Relaxed structures: Fm-3m NaI(110) on F-43m YPtSb(110)

1 cell of NaI(110) on 1 of YPtSb(110), with [1-10] along [1-10]; the film is strained by +2.9% and +2.9% in the plane and −1.9% along its normal. The learned potential PET-MAD placed the film on the substrate, for up to three pairs of terminations. DFT then relaxed up to 6 Å on each side of the interface, with the rest of the substrate held and the rest of the film rigid, and the same atoms of each slab alone.

The interface (8 I, 8 Na, 10 Pt, 10 Sb and 10 Y atoms), relaxed in r2SCAN+rVV10:
46
Lattice="4.6425 0 0 0 6.5655 0 0 0 53.76" pbc="T T F"
Sb 2.32 6.561 7.457
Y 2.323 3.272 7.557
Pt 0.002 4.957 7.752
Y 0 0.022 9.881
Pt 2.319 1.679 9.861
Sb 4.642 3.266 9.886
Sb 2.321 0 12.198
Y 2.321 3.283 12.198
Pt 0 4.924 12.198
Y 0 0 14.52
Pt 2.321 1.641 14.52
Sb 0 3.283 14.52
Sb 2.321 0 16.841
Y 2.321 3.283 16.841
Pt 0 4.924 16.841
Y 0 0 19.162
Pt 2.321 1.641 19.162
Sb 0 3.283 19.162
Sb 2.321 0 21.484
Y 2.321 3.283 21.484
Pt 0 4.924 21.484
Y 0 0 23.805
Pt 2.321 1.641 23.805
Sb 0 3.283 23.805
Y 2.324 3.295 26.12
Pt 0.002 4.99 26.137
Sb 2.324 6.54 26.125
Pt 2.326 1.647 28.231
Sb 0.005 3.297 28.501
Y 0.004 6.528 28.489
Na 2.331 3.374 30.767
I 2.331 0 30.893
I 0.016 3.277 33.071
Na 0.016 0.004 33.16
I 2.34 0.003 35.313
Na 2.339 3.287 35.284
Na 0.019 0.004 37.531
I 0.019 3.287 37.531
I 2.341 0.004 39.744
Na 2.341 3.287 39.744
Na 0.019 0.004 41.957
I 0.019 3.287 41.957
I 2.34 0.005 44.148
Na 2.344 3.289 44.27
Na 0.019 0.01 46.138
I 0.019 3.287 46.387

The strained slab of Fm-3m NaI(110) alone (8 I and 8 Na atoms), relaxed in r2SCAN+rVV10:
16
Lattice="4.6425 0 0 0 6.5655 0 0 0 28.8" pbc="T T F"
I 2.343 0.027 6.659
Na 2.344 3.312 6.923
Na 0.023 0.026 8.768
I 0.023 3.311 8.913
I 2.345 0.027 11.082
Na 2.344 3.309 11.122
Na 0.024 0.028 13.285
I 0.024 3.31 13.285
I 2.345 0.028 15.498
Na 2.345 3.31 15.498
Na 0.024 0.028 17.712
I 0.024 3.31 17.712
I 2.345 0.028 19.903
Na 2.349 3.312 20.025
Na 0.024 0.033 21.892
I 0.024 3.31 22.141
